Relaxed surfaces of SiCu2ZnS2Se2 (C2)

Miller indices refer to the conventional cell with roughly a = 7.6 Å, b = 10.6 Å, c = 5.4 Å, beta = 135.0°. A slab's termination, or an adsorbate's site, needn't be the most stable one. Unless it was free, the lattice is the bulk crystal's, which may come from another functional.

A (11-1) slab (6 Cu, 6 S, 6 Se, 3 Si and 3 Zn atoms), relaxed in r2SCAN+rVV10 with the first 8 atoms held:
24
Lattice="5.3745 0 0 2.6545 5.9497 0 0 0 27.8178" pbc="T T F"
Cu 2.589 3.645 11.879
Se 6.602 5.543 12.502
Cu 5.276 1.549 12.946
S 4.007 3.274 13.663
Si 5.244 4.956 14.24
Se 1.23 0.757 14.788
Zn 2.556 2.687 15.394
S 6.481 4.432 15.938
Se 6.198 3.113 7.335
Cu 2.613 1.901 7.931
Cu 2.229 4.581 8.496
S 4.13 0.727 8.873
Si 5.348 2.47 9.375
Se 3.965 4.217 9.98
Zn 2.602 0.232 10.638
S 1.169 1.995 11.105
Cu 5.182 0.18 16.712
Se 3.872 2.104 17.299
Cu 5.36 3.933 17.899
S 4.007 5.714 18.334
Si 2.53 1.465 19.089
Zn 7.565 5.252 19.617
Se 6.536 3.128 19.81
S 3.705 0.864 20.685

A (100) slab (8 Cu, 8 S, 8 Se, 4 Si and 4 Zn atoms), relaxed in r2SCAN+rVV10:
32
Lattice="5.3966 0 0 0 10.6055 0 0 0 24.8873" pbc="T T F"
Se 1.038 9.173 6.842
S 4.269 1.305 7.014
Si 5.311 10.584 8.182
Cu 2.819 1.727 8.53
Zn 2.345 8.382 8.541
Cu 5.278 5.389 9.476
Se 3.658 3.85 9.637
S 1.135 1.07 9.686
Se 4.15 9.218 9.73
S 1.552 6.607 9.903
Zn 5.254 2.503 10.961
Cu 2.623 10.564 11.002
Cu 5.312 7.631 11.117
Si 2.649 5.242 11.18
S 3.962 1.162 12.446
Se 1.252 3.904 12.413
S 3.905 6.465 12.441
Se 1.218 9.207 12.475
Si 5.218 10.545 13.707
Cu 2.555 2.328 13.771
Cu 5.244 5.261 13.885
Zn 2.612 7.806 13.926
S 0.918 1.304 14.985
Se 3.717 3.915 15.158
S 1.336 6.373 15.201
Se 4.209 9.153 15.25
Cu 2.589 0.086 15.411
Zn 0.125 3.079 16.346
Cu 5.047 7.03 16.357
Si 2.556 5.281 16.705
S 3.597 6.608 17.873
Se 1.432 3.87 18.046

A (11-1) slab (12 Cu, 12 S, 12 Se, 6 Si and 6 Zn atoms), relaxed in r2SCAN+rVV10 with the first 18 atoms held:
48
Lattice="6.515 0 0 2.1354 9.8163 0 0 0 28.5683" pbc="T T F"
Cu 2.194 4.029 11.879
Cu 6.519 8.937 11.879
Se 5.563 1.137 12.502
Se 3.373 6.046 12.502
Cu 1.374 0.721 12.946
Cu 5.7 5.629 12.946
S 2.433 2.583 13.663
S 6.758 7.491 13.663
Si 4.472 2.139 14.24
Si 2.282 7.047 14.24
Se 5.518 4.093 14.788
Se 3.328 9.001 14.788
Zn 1.306 3.669 15.394
Zn 5.631 8.577 15.394
S 4.498 0.796 15.938
S 2.308 5.704 15.938
Cu 0.077 0.178 16.689
Cu 4.402 5.086 16.689
Se 3.265 0.505 7.428
Se 7.465 5.107 7.483
Cu 5.018 8.189 7.981
Cu 2.958 4.826 8.579
Cu 7.345 9.696 8.604
S 6.728 1.518 8.805
S 4.545 6.337 8.929
Si 2.216 1.084 9.368
Si 6.647 5.86 9.356
Se 3.307 3.013 10.023
Se 7.619 7.876 10.025
Zn 5.649 2.605 10.497
Zn 3.429 7.569 10.56
S 4.442 9.572 11.129
S 6.62 4.61 11.162
Se 1.321 2.169 17.307
Se 5.577 7.133 17.373
Cu 3.603 1.585 17.879
Cu 1.432 6.437 17.925
S 4.721 3.527 18.345
S 2.387 8.47 18.369
Si 6.719 3.047 19.085
Si 4.429 8.22 19.07
Zn 3.65 5.144 19.429
Zn 5.598 0.154 19.581
Cu 6.309 6.546 19.785
Se 3.256 0.281 19.87
Se 1.341 4.873 19.953
S 6.579 1.803 20.734
S 4.348 6.873 20.736

A (110) slab (6 Cu, 6 S, 6 Se, 3 Si and 3 Zn atoms), relaxed in r2SCAN+rVV10 with the first 10 atoms held:
24
Lattice="5.3966 0 0 -2.6657 5.9447 0 0 0 27.9598" pbc="T T F"
Cu 2.6 5.842 11.302
Se 1.169 3.977 11.864
Zn 2.568 2.08 12.408
S 1.274 0.265 13.097
Si -0.13 4.541 13.655
Se 3.967 2.763 14.26
Cu -0.163 0.781 14.762
S 1.131 5.078 15.331
Cu 2.535 3.413 16.096
Se 1.103 1.548 16.658
Se 3.786 0.514 7.012
Zn 2.227 4.713 8.115
S 1.299 2.65 8.251
Si 2.616 1.074 8.807
Se -1.319 5.203 9.525
Cu -0.088 3.174 9.927
S 3.855 1.561 10.567
Zn -0.108 5.631 17.193
S -1.425 3.787 17.835
Si -0.161 2.141 18.467
Se 4.035 0.262 19.106
Cu 2.277 3.956 19.188
Cu 2.346 1.476 19.958
S 0.73 2.81 20.3

A (001) slab (6 Cu, 6 S, 6 Se, 3 Si and 3 Zn atoms), relaxed in r2SCAN+rVV10 with the first 8 atoms held:
24
Lattice="6.515 0 0 -2.1171 6.1614 0 0 0 23.7788" pbc="T T F"
Si 6.477 0.066 10.915
S 2.002 0.794 10.928
Cu 2.241 3.089 10.915
S 4.334 4.062 10.901
Cu 3.06 0.189 12.83
Se 5.387 0.797 12.783
Zn 5.336 3.215 12.83
Se 1.125 3.953 12.878
S 4.165 3.946 6.801
S 2.273 0.956 7.042
Cu -1.72 5.965 7.533
Si 2.658 2.894 7.839
Cu 4.863 3.191 8.836
Se 0.877 3.754 8.937
Se 5.377 0.808 9.045
Zn 0.97 6.142 9.025
S 2.083 0.979 14.705
S 4.182 3.953 14.707
Si 2.162 3.14 14.778
Cu 6.373 0.158 14.995
Cu 5.521 2.804 16.026
Zn 3.65 0.07 16.125
Se 1.096 3.873 16.611
Se 5.581 0.795 17.131

A (001) slab (12 Cu, 12 S, 12 Se, 6 Si and 6 Zn atoms), relaxed in r2SCAN+rVV10 with the first 24 atoms held:
48
Lattice="7.57 0 0 0 10.6055 0 0 0 25.6603" pbc="T T F"
Si 0.031 0.069 10.915
S 2.039 4.135 10.901
S 5.594 4.135 10.928
Cu 0.031 5.274 10.915
Si 3.816 5.372 10.915
S 1.809 9.437 10.928
S 5.824 9.437 10.901
Cu 3.816 10.577 10.915
Se 7.563 1.381 12.783
Zn 1.932 2.827 12.83
Cu 5.717 2.922 12.83
Se 3.778 6.684 12.783
Zn 5.717 8.13 12.83
Cu 1.932 8.225 12.83
Se 3.871 1.381 12.878
Se 0.086 6.684 12.878
Si 3.832 0.069 14.746
S 5.84 4.135 14.732
Cu 3.832 5.274 14.746
Si 0.047 5.372 14.746
S 2.055 9.437 14.732
Cu 0.047 10.577 14.746
S 1.825 4.135 14.759
S 5.61 9.437 14.759
S 5.8 9.232 6.848
S 2.212 9.117 7.118
Cu 0.19 9.95 7.621
Si 4.065 9.771 7.882
Se 3.841 1.405 8.425
Se 7.294 6.524 8.879
Cu 5.522 8.171 8.898
Se 0.127 1.322 9.008
Se 3.717 6.568 9.02
Zn 1.606 7.849 9.088
Zn 5.619 2.344 9.596
Cu 2.165 2.285 9.743
Cu 5.484 7.588 15.917
Zn 2.029 7.647 16.064
Se 3.932 1.265 16.641
Zn 6.043 2.546 16.573
Se 7.522 6.625 16.652
Se 0.355 1.221 16.781
Cu 2.127 2.868 16.763
Se 3.807 6.708 17.235
Si 3.584 4.468 17.779
Cu 7.459 4.647 18.04
S 5.437 3.814 18.542
S 1.848 3.929 18.813
